Relaxed surfaces of Zr7Se2S12 (P-3)

Miller indices refer to the conventional cell with roughly a = 9.7 Å, c = 5.8 Å. A slab's termination, or an adsorbate's site, needn't be the most stable one. Unless it was free, the lattice is the bulk crystal's, which may come from another functional.

A (0001) slab (24 S, 4 Se and 14 Zr atoms), relaxed in r2SCAN+rVV10 with the first 21 atoms held:
42
Lattice="9.7558 0 0 -4.8779 8.4488 0 0 0 25.309" pbc="T T F"
Zr 3.456 1.191 10.404
Zr 6.996 2.398 10.404
Zr 0.696 3.589 10.411
Zr 4.181 4.86 10.404
Zr -2.118 6.051 10.411
Zr 1.422 7.258 10.411
S -1.37 4.013 11.813
S 2.088 5.256 11.813
S -0.717 7.629 11.813
S 7.65 0.41 11.891
S 1.408 1.619 11.891
S 5.576 6.42 11.891
Se 4.878 2.816 11.994
Zr 0 0 13.315
Se 0 5.633 14.636
S -0.698 2.029 14.739
S 3.47 6.83 14.739
S -2.772 8.039 14.739
S 5.595 0.82 14.817
S 2.79 3.193 14.817
S 6.248 4.436 14.817
Se 0 5.633 8.791
S -0.698 2.026 8.884
S 3.472 6.831 8.884
S -2.774 8.04 8.884
S 5.582 0.818 8.985
S 2.795 3.206 8.985
S 6.257 4.425 8.985
Zr 0 0 10.13
Zr 3.389 1.238 16.307
Zr 6.989 2.316 16.307
Zr 0.762 3.579 16.312
Zr 4.255 4.895 16.307
Zr -2.159 5.999 16.312
Zr 1.397 7.319 16.312
S 7.621 0.405 17.652
S 1.418 1.646 17.652
S -1.368 3.999 17.657
S 2.098 5.265 17.657
S 5.594 6.398 17.652
S -0.731 7.634 17.657
Se 4.878 2.816 17.884

A (10-11) slab (36 S, 6 Se and 21 Zr atoms), relaxed in r2SCAN+rVV10:
63
Lattice="9.7558 0 0 4.8779 10.2565 0 0 0 29.9791" pbc="T T F"
S 8.2 1.17 7.546
Se 4.915 0.175 8.125
S 7.814 4.502 8.747
Zr 6.451 2.403 8.777
S 6.433 9.56 8.877
S 4.223 3.486 9.114
Zr 3.002 1.432 9.447
Zr 9.137 0.352 9.601
S 12.598 8.386 9.554
S 10.531 2.524 10.004
S 9.114 7.382 10.194
Zr 9.506 4.832 10.397
Zr 10.532 9.461 10.501
S 7.072 1.38 10.886
S 5.626 6.455 10.962
Zr 6.999 8.545 11.164
S 11.868 5.416 11.53
S 3.623 0.408 11.573
Zr 13.246 7.589 11.873
Se 4.92 9.813 12.208
S 8.246 4.32 12.377
Se 4.881 3.411 12.831
S 11.183 8.742 12.886
Zr 6.254 5.687 13.329
S 7.672 7.784 13.552
S 1.353 2.472 13.758
Zr 2.706 4.611 13.848
S 4.115 6.72 14.206
S 7.684 1.461 14.41
Zr 9.084 3.619 14.727
S 4.189 0.467 15.019
S 10.445 5.761 14.96
Zr 9.756 8.242 14.99
Zr 5.549 2.609 15.252
S 6.95 4.766 15.569
S 5.641 9.764 15.773
Zr 2.172 1.617 16.131
S 3.525 3.756 16.221
S 11.84 8.701 16.427
Zr 8.38 0.541 16.65
Se 9.753 2.817 17.148
S 8.329 7.743 17.093
S 6.387 1.908 17.603
Se 4.836 6.671 17.772
Zr 6.265 8.896 18.106
S 2.765 0.811 18.449
S 11.011 5.82 18.406
Zr 12.513 7.939 18.815
S 13.886 10.029 19.017
S 7.562 4.847 19.093
Zr 8.979 7.023 19.479
Zr 5.128 1.396 19.582
S 10.398 9.103 19.785
S 4.102 3.704 19.975
Zr 5.497 5.876 20.378
S 6.914 8.098 20.425
Zr 11.631 4.796 20.532
S 10.411 2.742 20.865
S 3.323 6.924 21.103
S 6.82 1.726 21.232
Zr 8.183 3.825 21.202
Se 9.719 6.053 21.854
S 6.434 5.058 22.433

A (2-1-11) slab (36 S, 6 Se and 21 Zr atoms), relaxed in r2SCAN+rVV10:
63
Lattice="11.3574 0 0 -1.2128 11.2924 0 0 0 28.2507" pbc="T T F"
Se 5.939 10.808 7.863
S 7.898 7.621 8.2
S 10.031 4.738 8.584
S 0.928 1.747 9.111
Zr 5.661 0.515 9.6
Zr 6.546 8.931 9.669
S 2.485 10.394 9.691
S 2.022 5.177 9.959
Zr 8.705 6.164 10.017
S 4.575 7.523 10.108
S 4.351 2.519 10.281
Zr 0.017 3.714 10.341
S 6.895 4.684 10.705
Zr 4.241 5.022 10.757
Zr 2.243 0.972 10.936
Se 9.237 1.992 11.113
S 5.613 10.743 11.389
S 7.987 8.204 11.594
Zr 3.554 9.277 11.823
S -0.744 10.565 11.764
S 10.169 5.434 11.995
S 1.657 7.79 12.421
S 1.252 2.667 12.488
Zr 8.324 3.915 12.772
Zr 10.669 1.148 13.112
S 3.896 4.933 13.128
Se 3.77 0.012 13.185
S 6.391 2.373 13.589
Zr 0.567 9.691 13.739
S 4.897 8.422 13.772
S 7.63 10.842 14.005
Zr 7.443 8.285 14.125
S 7.256 5.729 14.246
Zr 2.962 6.88 14.512
S 9.989 8.148 14.479
S 9.708 2.905 14.662
S 0.846 0.346 15.123
Zr 5.43 4.13 15.139
Se 0.972 5.266 15.066
Zr 7.775 1.363 15.479
S 3.49 2.612 15.762
S 1.872 8.78 15.83
S 4.718 11.136 16.255
Zr -0.025 7.293 16.427
S 4.273 6.006 16.487
S 6.899 8.367 16.657
S 9.273 5.828 16.862
Se 6.862 3.286 17.138
Zr 2.498 4.306 17.315
Zr 0.501 0.257 17.494
S 9.205 0.594 17.546
Zr 4.725 1.564 17.909
S 0.391 2.759 17.969
S 10.312 9.048 18.142
Zr 6.181 10.407 18.234
S 2.72 0.101 18.292
S 1.044 6.176 18.559
Zr 8.34 7.639 18.582
Zr 10.438 4.764 18.651
S 3.814 3.531 19.14
S 6.069 0.54 19.667
S 6.989 8.95 20.051
Se 8.948 5.763 20.388

A (21-30) slab (48 S, 8 Se and 28 Zr atoms), relaxed in r2SCAN+rVV10:
84
Lattice="5.815 0 0 0 25.8114 0 0 0 26.7588" pbc="T T F"
Se 4.771 1.859 7.097
S 4.627 12.879 7.339
S 4.626 16.597 7.333
S 4.853 20.304 7.255
S 4.65 23.949 7.384
S 4.175 9.197 7.545
S 4.163 5.533 7.576
Zr 5.52 3.781 8.649
Zr 5.47 10.997 8.647
Zr 5.62 18.418 8.626
Zr 5.538 14.748 8.65
Zr 5.608 22.129 8.69
Zr 5.595 25.785 8.667
Zr 3.156 7.389 8.798
S 1.499 23.971 9.5
S 1.32 1.847 9.62
S 1.364 5.514 9.576
S 1.34 9.22 9.553
Se 1.493 12.878 9.552
S 1.369 16.581 9.606
S 1.383 20.29 9.679
S 4.216 0.087 10.694
S 4.255 22.047 10.735
S 4.34 3.709 10.789
S 4.361 11.083 10.81
S 4.371 14.726 10.812
Se 4.206 18.409 10.763
S 4.298 7.397 10.927
Zr 0.054 1.805 11.732
Zr 0.095 5.543 11.742
Zr 0.139 9.24 11.742
Zr 2.763 23.967 11.676
Zr 0.126 12.922 11.807
Zr 0.127 16.552 11.8
Zr 0.084 20.302 11.782
S 1.425 25.786 12.849
Se 1.567 3.666 12.876
S 1.424 7.387 12.857
S 1.453 11.077 12.897
S 1.52 14.743 12.89
S 1.427 18.421 12.872
S 1.446 22.142 12.872
S 4.362 1.829 13.862
S 4.391 5.519 13.902
Se 4.248 9.24 13.883
S 4.39 12.931 13.91
S 4.369 16.575 13.886
S 4.388 20.296 13.886
S 4.295 23.975 13.869
Zr 5.676 3.665 15.016
Zr 5.72 7.363 15.017
Zr 5.761 11.101 15.026
Zr 5.731 18.415 14.976
Zr 5.688 22.165 14.959
Zr 5.689 25.795 14.952
Zr 3.052 14.75 15.083
S 1.517 5.509 15.832
S 1.454 1.823 15.949
S 1.444 23.991 15.947
S 1.475 9.197 15.97
S 1.56 16.671 16.024
Se 1.609 20.308 15.996
S 1.599 12.818 16.065
S 4.495 11.059 17.139
S 4.432 18.427 17.08
Se 4.322 0.028 17.207
S 4.475 3.686 17.206
S 4.451 7.392 17.183
S 4.446 22.136 17.153
S 4.316 14.746 17.258
Zr 2.659 5.517 17.96
Zr 0.345 1.909 18.112
Zr 0.295 9.124 18.109
Zr 0.22 12.932 18.092
Zr 0.207 16.588 18.068
Zr 0.195 20.299 18.133
Zr 0.277 23.969 18.109
S 1.64 3.709 19.214
S 1.652 7.373 19.183
S 1.188 0.027 19.42
S 1.165 14.769 19.375
S 1.189 22.12 19.426
S 0.962 18.413 19.504
Se 1.044 11.047 19.661

A (0001) slab (48 S, 8 Se and 28 Zr atoms), relaxed in r2SCAN+rVV10 with the first 28 atoms held:
84
Lattice="9.7558 0 0 0 16.8975 0 0 0 26.63" pbc="T T F"
Zr 3.456 1.191 11.725
Zr 6.996 2.398 11.725
Zr 0.696 3.589 11.732
Zr 4.181 4.86 11.725
Zr 7.638 6.051 11.732
Zr 1.422 7.258 11.732
Zr 8.334 9.64 11.725
Zr 2.118 10.846 11.725
Zr 5.574 12.038 11.732
Zr 9.059 13.309 11.725
Zr 2.76 14.5 11.732
Zr 6.3 15.706 11.732
S 8.386 4.013 13.134
S 2.088 5.256 13.134
S 9.038 7.629 13.134
S 3.508 12.462 13.134
S 6.965 13.704 13.134
S 4.161 16.078 13.134
S 7.65 0.41 13.212
S 1.408 1.619 13.212
S 5.576 6.42 13.212
S 2.772 8.859 13.212
S 6.286 10.068 13.212
S 0.698 14.869 13.212
Se 4.878 2.816 13.315
Se 0 11.265 13.315
Zr 0 0 14.636
Zr 4.878 8.449 14.636
Se 1.619 13.116 8.141
Se 0.01 5.632 10.113
Se 4.881 14.078 10.113
S 9.072 2.026 10.22
S 3.485 6.827 10.214
S 6.986 8.039 10.199
S 4.188 10.498 10.19
S 1.363 12.844 10.246
S 8.368 15.267 10.2
S 2.112 16.48 10.196
S 5.58 0.826 10.308
S 2.798 3.214 10.31
S 6.26 4.425 10.309
S 0.702 9.265 10.306
S 7.686 11.648 10.306
Zr 4.867 8.48 11.428
Zr 0.005 16.87 11.436
S 9.059 2.002 15.932
Se 0.004 5.66 15.94
S 6.981 7.899 15.88
S 4.416 10.538 15.938
S 8.205 15.366 15.887
S 3.479 6.911 15.969
Se 4.883 14.043 16.017
S 2.041 16.409 15.983
S 5.524 0.808 16.07
S 2.819 3.224 16.053
S 6.255 4.402 16.069
S 0.647 9.38 16.173
S 7.816 11.699 16.213
S 1.345 12.75 16.194
Zr 8.083 9.454 17.362
Zr 2.458 10.68 17.36
Zr 9.076 13.674 17.369
Zr 3.314 1.254 17.542
Zr 6.969 2.278 17.541
Zr 0.771 3.593 17.526
Zr 4.266 4.903 17.567
Zr 7.608 5.87 17.618
Zr 1.377 7.339 17.588
Zr 2.717 14.388 17.623
Zr 6.136 15.828 17.632
Zr 5.807 12.105 17.726
S 7.592 0.401 18.912
S 1.376 1.656 18.888
S 8.401 3.931 18.934
S 2.094 5.29 18.898
S 5.607 6.399 18.901
S 8.982 7.677 18.893
S 3.532 12.346 18.929
S 2.647 8.935 18.981
S 6.488 10.151 19.025
S 7.103 13.801 18.977
S 0.722 14.679 19.029
S 4.058 16.091 18.971
Se 4.852 2.807 19.102

A (0001) slab (48 S, 8 Se and 28 Zr atoms), relaxed in r2SCAN+rVV10 with the first 28 atoms held:
84
Lattice="9.7558 0 0 0 16.8975 0 0 0 26.63" pbc="T T F"
Zr 3.456 1.191 11.725
Zr 6.996 2.398 11.725
Zr 0.696 3.589 11.732
Zr 4.181 4.86 11.725
Zr 7.638 6.051 11.732
Zr 1.422 7.258 11.732
Zr 8.334 9.64 11.725
Zr 2.118 10.846 11.725
Zr 5.574 12.038 11.732
Zr 9.059 13.309 11.725
Zr 2.76 14.5 11.732
Zr 6.3 15.706 11.732
S 8.386 4.013 13.134
S 2.088 5.256 13.134
S 9.038 7.629 13.134
S 3.508 12.462 13.134
S 6.965 13.704 13.134
S 4.161 16.078 13.134
S 7.65 0.41 13.212
S 1.408 1.619 13.212
S 5.576 6.42 13.212
S 2.772 8.859 13.212
S 6.286 10.068 13.212
S 0.698 14.869 13.212
Se 4.878 2.816 13.315
Se 0 11.265 13.315
Zr 0 0 14.636
Zr 4.878 8.449 14.636
Se 1.482 13.056 8.125
Se 0.001 5.63 10.113
Se 4.871 14.075 10.114
S 9.061 2.02 10.219
S 3.472 6.83 10.209
S 6.979 8.038 10.209
S 4.177 10.497 10.195
S 1.373 12.848 10.248
S 8.356 15.269 10.201
S 2.105 16.477 10.201
S 5.579 0.822 10.307
S 2.797 3.21 10.31
S 6.256 4.425 10.309
S 0.698 9.269 10.308
S 7.684 11.65 10.307
Zr 4.864 8.472 11.435
Zr 0.008 16.87 11.449
S 9.062 2.004 15.934
Se 0.01 5.664 15.941
S 6.984 7.9 15.879
S 4.416 10.539 15.94
S 8.203 15.365 15.885
S 3.479 6.916 15.972
Se 4.883 14.043 16.017
S 2.043 16.409 15.983
S 5.526 0.808 16.073
S 2.82 3.222 16.052
S 6.257 4.398 16.068
S 0.646 9.379 16.178
S 7.818 11.695 16.216
S 1.345 12.749 16.192
Zr 8.084 9.451 17.367
Zr 2.458 10.681 17.363
Zr 9.076 13.673 17.368
Zr 3.318 1.255 17.544
Zr 6.975 2.277 17.543
Zr 0.775 3.593 17.525
Zr 4.269 4.904 17.566
Zr 7.611 5.868 17.613
Zr 1.378 7.339 17.598
Zr 2.716 14.389 17.62
Zr 6.137 15.829 17.633
Zr 5.806 12.104 17.724
S 7.59 0.4 18.918
S 1.381 1.66 18.892
S 8.404 3.932 18.933
S 2.098 5.289 18.899
S 5.611 6.4 18.898
S 8.98 7.674 18.899
S 3.533 12.347 18.929
S 2.652 8.935 18.984
S 6.487 10.152 19.028
S 7.104 13.8 18.974
S 0.722 14.675 19.029
S 4.057 16.089 18.97
Se 4.854 2.809 19.103

A (01-11) slab (36 S, 6 Se and 21 Zr atoms), relaxed in r2SCAN+rVV10:
63
Lattice="9.7558 0 0 -4.8779 10.2565 0 0 0 30.7556" pbc="T T F"
S 4.307 2.235 7.567
S 0.722 0.746 8.051
S 1.998 10.108 8.815
Zr 6.141 2.124 9.071
Zr 2.666 1.485 9.312
S -1.367 9.148 9.493
S 1.901 3.858 9.591
Zr 9.153 0.371 10.035
S 8.296 2.946 9.992
Se 4.832 7.998 9.977
S 1.366 7.06 10.815
Zr 0.129 4.785 10.853
Zr 0.649 9.469 10.985
Se 4.782 1.854 11.151
S -2.14 6.085 11.399
S 1.353 0.799 11.53
Zr -2.777 8.604 11.486
S 2.798 10.018 12.249
S 4.142 5.121 12.278
Zr 3.457 7.615 12.253
S 0.747 3.92 13.003
S -0.761 9.102 13.045
Zr 6.33 5.64 13.529
S 7.014 3.166 13.608
S 5.6 8.066 13.595
S 3.497 2.15 14.33
Zr 2.826 4.668 14.39
S 2.101 7.104 14.412
Se -0.067 1.045 14.911
Zr -0.724 3.651 15.126
S -1.399 6.111 15.085
Zr 0 8.242 15.378
Zr 5.602 2.577 15.63
S 6.277 0.117 15.671
Se 4.945 5.183 15.844
S -2.101 9.38 16.343
Zr 2.052 1.56 16.365
S 1.381 4.077 16.425
S 7.62 3.061 17.148
Zr 8.303 0.588 17.227
S 4.155 8.418 17.161
S 0.761 7.382 17.71
S 4.131 2.308 17.753
S 0.736 1.107 18.478
S -2.798 6.466 18.506
Zr -3.457 8.87 18.503
S 3.525 5.429 19.226
Zr 2.777 7.88 19.269
S 7.018 0.143 19.356
Se 0.096 4.374 19.605
Zr -0.649 7.015 19.77
Zr 4.749 1.443 19.903
S -1.366 9.425 19.94
Zr 5.481 5.857 20.72
S 6.338 3.281 20.764
Se 4.924 8.486 20.778
S 2.977 2.37 21.165
S 1.367 7.336 21.263
Zr 2.212 4.743 21.444
Zr -1.264 4.104 21.684
S -1.998 6.376 21.94
S 4.156 5.482 22.705
S 0.571 3.993 23.189

A (21-31) slab (48 S, 8 Se and 28 Zr atoms), relaxed in r2SCAN+rVV10:
84
Lattice="11.3574 0 0 -1.7645 15.0771 0 0 0 26.6793" pbc="T T F"
Se 8.958 12.619 6.925
S 1.2 14.353 7.084
S 5.865 10.457 7.456
S 2.516 11.272 7.7
Zr -0.022 12.32 7.707
S 5.109 14.406 7.835
S -0.461 9.833 7.948
Zr 8.292 10.263 7.946
S 8.125 7.803 8.019
Zr 2.993 13.591 8.508
Zr 4.244 10.299 9.203
Se 7.827 2.26 9.877
S 2.499 6.022 9.917
S -0.457 4.109 10.008
S 0.043 12.668 10.155
Zr 5.574 14.902 10.229
S 5.3 8.28 10.309
S 4.686 0.078 10.448
Zr 7.865 7.846 10.405
S 8.344 10.426 10.361
S 1.427 1.296 10.544
Zr -0.385 9.987 10.452
S 4.774 12.244 10.539
S 8.025 14.404 10.602
Zr 10.255 1.892 10.687
Zr 1.815 3.86 10.847
Se -0.859 7.439 10.793
S 2.072 9.646 10.758
S 7.239 5.43 10.918
Zr 4.715 5.911 10.891
S 4.356 3.381 11.03
Zr 0.898 14.497 11.735
S -0.669 10.422 12.934
S 5.287 14.797 12.851
S 2.203 12.634 13.03
S 10.063 1.923 13.114
S 7.682 8.165 13.104
Zr 7.755 14.487 13.136
Zr 4.656 12.338 13.213
S 1.685 4.085 13.282
Zr 1.859 10.052 13.251
Se 7.388 11.815 13.254
Se 4.63 6.205 13.426
Zr 10.159 7.967 13.428
S -1.024 13.935 13.397
Zr 4.264 3.532 13.544
Zr 7.363 5.681 13.467
S 3.72 1.019 13.565
S 9.815 5.385 13.649
S 4.336 9.855 13.575
S 1.33 7.597 13.745
S 6.731 3.222 13.828
Zr -0.237 3.523 14.944
S 7.662 14.638 15.65
Zr 7.303 12.108 15.788
S 4.78 12.59 15.761
Zr -1.154 14.16 15.832
S 9.946 8.373 15.921
Se 1.52 10.58 15.886
Zr 3.528 1.051 15.993
S 0.998 1.646 16.135
S 3.993 3.615 16.077
S 7.244 5.776 16.14
S 9.097 2.864 16.231
Zr 1.046 8.032 16.227
S 3.675 7.593 16.318
Zr 4.153 10.173 16.275
Zr 6.445 3.117 16.45
S 6.718 9.74 16.37
S 0.618 5.351 16.524
S 1.118 13.91 16.671
Se 5.956 0.682 16.803
S 9.519 11.997 16.763
Zr 7.774 7.721 17.476
Zr 9.025 4.429 18.171
Zr 3.727 7.757 18.733
S 1.122 8.186 18.731
S 3.893 10.216 18.66
S 6.91 3.613 18.844
Zr 0.683 5.7 18.972
S 9.502 6.747 18.979
S 6.153 7.562 19.223
S 10.819 3.666 19.596
Se 3.06 5.4 19.755

A (11-21) slab (36 S, 6 Se and 21 Zr atoms), relaxed in r2SCAN+rVV10:
63
Lattice="11.3574 0 0 -1.2128 11.2924 0 0 0 25.9615" pbc="T T F"
S 7.136 10.723 7.442
Se 2.23 11.075 7.726
S 4.655 8.177 7.821
S 6.08 2.054 8.073
Zr 4.775 10.676 8.117
S 3.819 4.798 8.405
S 1.183 2.567 8.516
Zr 3.589 2.168 8.669
S 10.27 5.282 8.672
Zr 1.329 4.899 9.11
S 1.411 7.523 9.183
Zr 5.437 6.568 9.38
S -0.998 10.102 9.502
Zr 10.205 7.511 9.587
S 7.689 7.825 9.629
Zr 7.83 10.461 9.731
Se 9.297 1.858 10.07
Zr 6.706 2.081 10.477
S 5.345 10.726 10.478
S 6.768 4.598 10.685
S 4.1 2.011 11.062
S 4.391 7.427 11.392
S 1.62 4.862 11.554
Zr 1.85 7.462 11.63
S 1.916 9.997 11.805
Zr -0.622 10.258 12.008
Se 10.546 7.486 12.115
S 0.778 1.458 12.266
S 8.263 10.373 12.415
Zr 9.557 1.584 12.76
S 7.045 1.874 13.011
Zr 2.701 3.007 12.981
S 9.715 4.141 12.95
Zr 7.203 4.43 13.201
S 7.284 6.934 13.546
S 4.625 4.556 13.695
Se 5.002 9.82 13.846
Zr 4.812 7.048 13.954
S 2.274 7.31 14.157
Zr 2.34 9.844 14.331
S 3.783 1.152 14.407
S -0.201 9.88 14.57
S 1.303 4.003 14.9
S 9.992 1.416 15.276
Zr 10.054 3.933 15.485
S 10.202 6.581 15.483
Se 7.463 4.156 15.892
Zr 7.718 6.846 16.23
S 7.858 9.481 16.333
Zr 5.343 9.796 16.375
S 5.188 7.205 16.46
Zr 10.11 10.739 16.581
S 2.779 9.784 16.779
Zr 4.074 1.115 16.852
S 6.49 0.732 17.29
Zr 1.814 3.846 17.293
S 4.219 3.447 17.445
S 1.584 1.217 17.556
Zr -0.584 6.631 17.845
S 10.68 3.961 17.888
S -0.465 9.129 18.141
Se 1.96 6.232 18.235
S 8.411 6.583 18.52
